Relaxed structures: I41/amd Sn(110) on Cmcm FeAl6(100)

4 cells of Sn(110) on 1 of FeAl6(100), with [001] along [010]; the film is strained by +5.0% and +0.3% in the plane and −1.9% along its normal. The learned potential PET-MAD placed the film on the substrate, for up to three pairs of terminations. DFT then relaxed up to 6 Å on each side of the interface, with the rest of the substrate held and the rest of the film rigid, and the same atoms of each slab alone.

The interface (48 Al, 8 Fe and 24 Sn atoms), relaxed in r2SCAN+rVV10:
80
Lattice="6.3901 0 0 0 8.6654 0 0 0 38.4" pbc="T T F"
Al 3.201 0.002 6.574
Al 1.397 2.158 6.633
Al 3.195 4.335 6.579
Al 4.987 6.5 6.641
Al 5.496 0.889 7.574
Al 5.498 3.436 7.572
Al 0.885 5.224 7.574
Al 0.894 7.774 7.569
Fe 3.485 2.166 7.91
Fe 2.9 6.497 7.91
Al 3.193 4.331 9.132
Al 3.192 8.664 9.128
Al 1.377 2.166 9.237
Al 5.008 6.497 9.239
Al 4.58 2.163 10.119
Al 1.811 6.496 10.123
Al 0.001 -0.001 10.169
Al 6.388 4.331 10.171
Al 2.254 0.853 11.508
Fe 0.244 2.166 11.508
Al 2.254 3.479 11.508
Al 4.136 5.186 11.508
Fe 6.146 6.499 11.508
Al 4.136 7.812 11.508
Al 0 0 12.811
Al 4.528 2.166 12.849
Al 0 4.333 12.811
Al 1.862 6.499 12.849
Al 3.195 0 13.89
Al 1.333 2.166 13.852
Al 3.195 4.333 13.89
Al 5.057 6.499 13.852
Al 5.506 0.917 15.168
Fe 3.451 2.136 15.17
Al 5.416 3.53 15.235
Al 0.897 5.243 15.171
Fe 2.95 6.467 15.168
Al 0.982 7.859 15.231
Al 2.975 4.226 16.496
Al 3.438 8.559 16.485
Al 1.379 1.946 16.567
Al 5.017 6.269 16.574
Al 4.586 2.27 17.498
Al 1.833 6.611 17.483
Al 0.298 4.209 17.65
Al 6.126 8.549 17.637
Al 2.386 0.685 18.736
Al 4.079 4.965 18.759
Fe 0.349 1.957 18.877
Fe 6.084 6.291 18.852
Al 4.054 7.506 19.358
Al 2.367 3.182 19.459
Al 4.644 1.494 19.996
Al 1.791 5.81 19.952
Al 0.388 8.322 20.142
Al 6.128 4.059 20.199
Sn 0.77 2.004 21.763
Sn 5.503 6.544 21.794
Sn 2.629 7.104 22.129
Sn 3.603 2.673 22.205
Sn 5.902 4.133 23.507
Sn 0.114 8.649 23.994
Sn 3.471 0.399 24.149
Sn 2.494 4.89 24.213
Sn 4.17 6.683 26.025
Sn 5.762 2.297 26.079
Sn 2.423 2.436 26.069
Sn 0.843 6.644 26.134
Sn 1.588 0.195 28.113
Sn 4.783 0.195 28.113
Sn 3.186 4.528 28.113
Sn 6.381 4.528 28.113
Sn 0.795 2.362 30.208
Sn 3.99 2.362 30.208
Sn 2.393 6.695 30.208
Sn 5.588 6.695 30.208
Sn 0.009 0.19 32.107
Sn 3.204 0.19 32.107
Sn 1.607 4.523 32.107
Sn 4.802 4.523 32.107

The slab of Cmcm FeAl6(100) alone (48 Al and 8 Fe atoms), relaxed in r2SCAN+rVV10:
56
Lattice="6.3901 0 0 0 8.6654 0 0 0 26.88" pbc="T T F"
Al 3.201 0.002 6.688
Al 1.397 2.158 6.747
Al 3.195 4.335 6.694
Al 4.987 6.5 6.755
Al 5.496 0.889 7.689
Al 5.498 3.436 7.687
Al 0.885 5.224 7.689
Al 0.894 7.774 7.683
Fe 3.485 2.166 8.024
Fe 2.9 6.497 8.025
Al 3.193 4.331 9.246
Al 3.192 8.664 9.243
Al 1.377 2.166 9.352
Al 5.008 6.497 9.353
Al 4.58 2.163 10.234
Al 1.811 6.496 10.238
Al 0.001 -0.001 10.284
Al 6.388 4.331 10.286
Al 2.254 0.853 11.623
Fe 0.244 2.166 11.623
Al 2.254 3.479 11.623
Al 4.136 5.186 11.623
Fe 6.146 6.499 11.623
Al 4.136 7.812 11.623
Al 0 0 12.926
Al 0 4.333 12.926
Al 4.528 2.166 12.964
Al 1.862 6.499 12.964
Al 3.195 0 14.005
Al 1.333 2.166 13.967
Al 3.195 4.333 14.005
Al 5.057 6.499 13.967
Al 5.49 0.914 15.286
Fe 3.439 2.144 15.282
Al 5.41 3.526 15.338
Al 0.899 5.246 15.287
Fe 2.951 6.477 15.282
Al 0.979 7.858 15.338
Al 1.415 1.96 16.718
Al 3.006 4.245 16.655
Al 4.975 6.293 16.718
Al 3.384 8.577 16.654
Al 4.579 2.231 17.588
Al 1.81 6.563 17.588
Al 0.225 4.237 17.68
Al 6.165 8.569 17.681
Fe 0.322 2.032 18.927
Fe 6.068 6.364 18.928
Al 2.346 0.732 19.05
Al 4.042 5.066 19.051
Al 2.32 3.244 19.598
Al 4.07 7.577 19.599
Al 4.617 1.847 20.168
Al 6.258 4.138 20.186
Al 1.772 6.181 20.168
Al 0.131 8.471 20.186

The strained slab of I41/amd Sn(110) alone (24 Sn atoms), relaxed in r2SCAN+rVV10:
24
Lattice="6.3901 0 0 0 8.6654 0 0 0 23.04" pbc="T T F"
Sn 0.55 2.523 6.395
Sn 3.745 2.526 6.391
Sn 2.145 6.859 6.404
Sn 5.341 6.859 6.402
Sn 0.462 0.14 8.233
Sn 3.658 0.142 8.231
Sn 2.067 4.464 8.228
Sn 5.26 4.465 8.228
Sn 2.44 2.429 10.542
Sn 5.634 2.43 10.543
Sn 0.835 6.766 10.545
Sn 4.03 6.766 10.544
Sn 2.051 0.095 12.513
Sn 5.246 0.095 12.513
Sn 0.453 4.428 12.513
Sn 3.648 4.428 12.513
Sn 1.258 2.262 14.608
Sn 4.453 2.262 14.608
Sn 2.856 6.595 14.608
Sn 6.051 6.595 14.608
Sn 0.472 0.09 16.507
Sn 3.667 0.09 16.507
Sn 2.069 4.423 16.507
Sn 5.264 4.423 16.507
